Relaxed surfaces of MoTi2C3 (Immm)

Miller indices refer to the conventional cell with roughly a = 3.1 Å, b = 9.2 Å, c = 4.3 Å. A slab's termination, or an adsorbate's site, needn't be the most stable one. Unless it was free, the lattice is the bulk crystal's, which may come from another functional.

A (130) slab (15 C, 5 Mo and 10 Ti atoms), relaxed in r2SCAN:
30
Lattice="4.3119 0 0 -2.156 6.4995 0 0 0 23.3974" pbc="T T F"
C 0 2.151 7.312
C 0 6.476 7.34
C 2.156 4.308 7.365
Ti 2.156 2.15 7.452
Mo 0 4.307 7.533
Ti 2.156 6.485 7.465
Mo 0 2.14 9.545
C 2.156 2.163 9.52
C 0 4.344 9.523
C 2.156 6.475 9.505
Ti 2.156 0.016 9.577
Ti 2.156 4.339 9.572
Mo 0 0 11.699
C 2.156 0 11.699
C 0 2.188 11.721
Ti 2.156 2.18 11.728
Ti 0 4.319 11.67
C 2.156 4.312 11.677
Ti 0 2.161 13.825
Ti 0 6.483 13.821
C 0 0.024 13.892
C 2.156 2.155 13.875
C 0 4.337 13.878
Mo 2.156 4.359 13.852
Ti 0 0.015 15.933
Mo 2.156 2.193 15.864
Ti 0 4.35 15.945
C 0 2.191 16.032
C 2.156 0.023 16.057
C 2.156 4.349 16.085

A (001) slab (15 C, 5 Mo and 10 Ti atoms), relaxed in r2SCAN:
30
Lattice="3.0578 0 0 0 9.2099 0 0 0 23.3239" pbc="T T F"
C 1.529 1.523 7.321
C 1.529 4.605 7.321
C 1.529 7.687 7.321
Ti 0 3.066 7.428
Ti 0 6.144 7.428
Mo 0 0 7.549
C 0 0 9.498
Ti 1.529 1.597 9.547
C 0 3.052 9.477
C 0 6.158 9.477
Ti 1.529 7.613 9.547
Mo 1.529 4.605 9.572
Mo 0 0 11.662
C 1.529 1.558 11.662
Ti 0 3.054 11.662
C 1.529 4.605 11.662
Ti 0 6.156 11.662
C 1.529 7.652 11.662
C 0 0 13.826
Ti 1.529 1.597 13.777
C 0 3.052 13.847
Mo 1.529 4.605 13.752
C 0 6.158 13.847
Ti 1.529 7.613 13.777
Mo 0 0 15.775
Ti 0 3.066 15.896
Ti 0 6.144 15.896
C 1.529 1.523 16.003
C 1.529 4.605 16.003
C 1.529 7.687 16.003
